Relaxed point defects in Ta4C2N (R-3m)

Each is one defect in a periodic cell, named by the atoms that it adds and removes. Nearby atoms may have rearranged, and its site needn't be the most stable one. Unless it was free, the lattice is the bulk crystal's, which may come from another functional.

Sb in place of one Ta atom (C18N9SbTa35), relaxed in r2SCAN:
63
Lattice="-1.5682 -0.9054 -10.0357 -7.841 0.9054 10.0357 10.9774 6.3378 -20.0715" pbc="T T T"
Sb 9.416 5.437 -25.827
Ta 6.276 3.623 -23.849
C 4.704 4.524 -22.674
C 7.844 4.529 -22.64
Ta 4.702 2.715 -21.468
Ta 3.154 5.425 -21.434
Ta 6.266 5.429 -21.441
Ta 9.405 5.43 -21.412
N 6.268 3.619 -20.151
N 4.721 6.331 -20.081
N 7.819 6.336 -20.078
Ta 4.766 4.489 -18.719
Ta 7.776 4.49 -18.719
C 3.141 5.43 -17.567
C 9.404 5.429 -17.569
C 4.704 2.716 -17.479
C 6.272 5.433 -17.478
Ta 3.14 3.634 -16.346
Ta 6.274 3.622 -16.289
Ta 4.697 6.331 -16.346
Ta 7.852 6.33 -16.347
Ta -0.002 1.807 -13.808
Ta 3.134 1.809 -13.811
Ta 4.697 4.529 -13.809
Ta 1.568 4.484 -13.729
C 0.026 0.015 -12.602
C -1.57 2.717 -12.638
C 1.572 2.686 -12.606
C 4.7 2.714 -12.635
C 3.134 5.434 -12.597
Ta -1.566 0.924 -11.398
Ta 1.571 0.907 -11.398
Ta -0.007 3.617 -11.405
Ta 3.147 3.621 -11.395
N 0.002 1.828 -10.045
N 3.138 1.812 -10.041
N 1.555 4.509 -10.043
N 4.721 4.513 -10.046
Ta -0.02 -0.011 -8.701
Ta 1.568 2.716 -8.671
Ta 4.701 2.714 -8.67
Ta -1.57 2.789 -8.683
Ta 3.137 5.449 -8.7
C -1.569 0.91 -7.531
C 1.567 0.904 -7.461
C 3.135 3.623 -7.462
C 0 3.621 -7.442
Ta -3.124 1.807 -6.31
Ta -0.009 1.808 -6.31
Ta 3.14 1.813 -6.269
Ta 1.567 4.54 -6.311
Ta -6.277 0 -3.773
Ta -1.571 2.709 -3.773
Ta -3.174 0.021 -3.694
Ta 0.036 0.021 -3.685
C -4.729 0.924 -2.571
C -1.568 0.903 -2.561
Ta -3.131 1.82 -1.359
N 0.003 0.002 -0.017
N -1.572 2.737 -0.01
Ta -1.554 0.898 1.336
Ta -4.705 0.906 1.365
C -3.135 1.809 2.574

Sb in place of one C atom (C17N9SbTa36), relaxed in r2SCAN:
63
Lattice="-1.5682 -0.9054 -10.0357 -7.841 0.9054 10.0357 10.9774 6.3378 -20.0715" pbc="T T T"
Ta 9.62 5.554 -26.13
Ta 6.295 3.634 -23.833
C 4.7 4.54 -22.688
C 7.846 4.53 -22.632
Ta 3.152 5.431 -21.431
Ta 6.273 5.448 -21.442
Ta 9.403 5.429 -21.372
N 6.173 3.564 -20.206
Ta 1.9 4.339 -18.831
Ta 7.515 4.339 -18.819
Ta 4.703 4.517 -18.728
Sb 9.416 5.436 -17.566
C 4.704 2.716 -17.47
C 3.152 5.44 -17.455
C 6.256 5.443 -17.457
Ta 3.145 3.62 -16.298
Ta 6.268 3.619 -16.308
Ta 4.709 6.358 -16.298
Ta 7.64 6.456 -16.098
Ta 0.012 1.796 -13.781
Ta 3.126 1.805 -13.804
Ta 1.57 4.536 -13.76
Ta 4.694 4.542 -13.826
C -1.559 2.706 -12.652
C 4.699 2.713 -12.68
C 0.01 0.006 -12.582
C 1.58 2.709 -12.615
C 3.147 5.435 -12.592
Ta 6.268 3.619 -11.472
Ta -1.561 0.92 -11.396
Ta 1.588 0.917 -11.388
Ta 0.014 3.614 -11.406
Ta 3.149 3.607 -11.407
N 4.819 4.466 -10.175
N -1.538 -0.888 -10.024
N 0.013 1.809 -10.038
N 3.13 1.807 -10.042
N 1.574 4.495 -10.029
Ta -3.134 0.382 -8.795
Ta -0.011 -0.006 -8.663
Ta -1.578 2.72 -8.692
Ta 1.57 2.736 -8.659
Ta 4.721 2.726 -8.704
C 1.574 0.909 -7.462
C -1.554 0.915 -7.419
C 0.001 3.602 -7.422
C 3.142 3.61 -7.422
Ta -3.134 1.82 -6.262
Ta 0.02 1.804 -6.263
Ta 3.128 1.806 -6.259
Ta 1.57 4.293 -6.062
Ta -1.56 2.699 -3.791
Ta -6.279 0.018 -3.745
Ta -3.128 -0.003 -3.724
Ta 0.008 0.004 -3.72
C -4.705 0.919 -2.579
C -1.56 0.913 -2.557
Ta -3.143 1.829 -1.372
N -1.563 2.845 -0.139
N -6.268 0.012 -0.003
N -3.161 0.021 0.007
Ta -4.687 0.897 1.376
C -3.144 1.821 2.614

Sb in place of one N atom (C18N8SbTa36), relaxed in r2SCAN:
63
Lattice="-1.5682 -0.9054 -10.0357 -7.841 0.9054 10.0357 10.9774 6.3378 -20.0715" pbc="T T T"
Ta 9.412 5.434 -26.336
Ta 6.269 3.619 -23.915
C 4.777 4.482 -22.783
C 7.77 4.486 -22.789
Ta 3.314 5.323 -21.577
Ta 9.23 5.329 -21.58
Ta 4.705 2.716 -21.456
Ta 6.276 5.428 -21.462
N 6.273 3.622 -20.091
Ta 4.7 4.526 -18.7
Ta 7.841 4.527 -18.702
C 4.703 2.716 -17.481
C 3.141 5.43 -17.469
C 6.271 5.433 -17.484
C 9.407 5.431 -17.48
Ta 3.163 3.615 -16.27
Ta 6.272 3.621 -16.329
Ta 4.72 6.32 -16.27
Ta 7.829 6.325 -16.282
Ta 0.017 1.814 -13.825
Ta 3.137 1.811 -13.778
Ta 1.576 4.504 -13.837
Ta 4.697 4.501 -13.837
C -1.572 2.801 -12.747
C 0.002 0.001 -12.627
C 1.569 2.718 -12.623
C 4.706 2.717 -12.626
C 3.136 5.427 -12.639
Ta -1.574 1.114 -11.542
Ta 1.568 0.906 -11.405
Ta -0.002 3.626 -11.426
Ta 3.14 3.626 -11.407
N 3.136 1.811 -10.016
N 0.026 1.856 -10.033
N 1.542 4.482 -10.038
N 4.73 4.483 -10.036
Ta -1.571 2.712 -8.664
Ta 4.705 2.716 -8.651
Ta 1.57 2.711 -8.645
Ta 0.179 0.103 -8.527
Ta 3.142 5.224 -8.53
C -1.568 0.911 -7.433
C 0 3.62 -7.449
C 1.64 0.947 -7.318
C 3.14 3.536 -7.324
Ta -3.129 1.837 -6.234
Ta -0.008 1.833 -6.235
Ta 3.141 1.813 -6.192
Ta 1.551 4.523 -6.246
Ta -6.261 0.013 -3.789
Ta -3.152 0.018 -3.801
Ta -0.003 -0.002 -3.771
Ta -1.594 2.723 -3.802
C -4.703 0.905 -2.587
C -1.573 0.908 -2.603
Ta -3.131 1.812 -1.371
N -6.221 0 0.002
N -3.189 0 -0.002
Sb 0 0 0
N -1.593 2.76 0
Ta -4.708 0.91 1.39
Ta -1.746 1.015 1.506
C -3.208 1.856 2.712
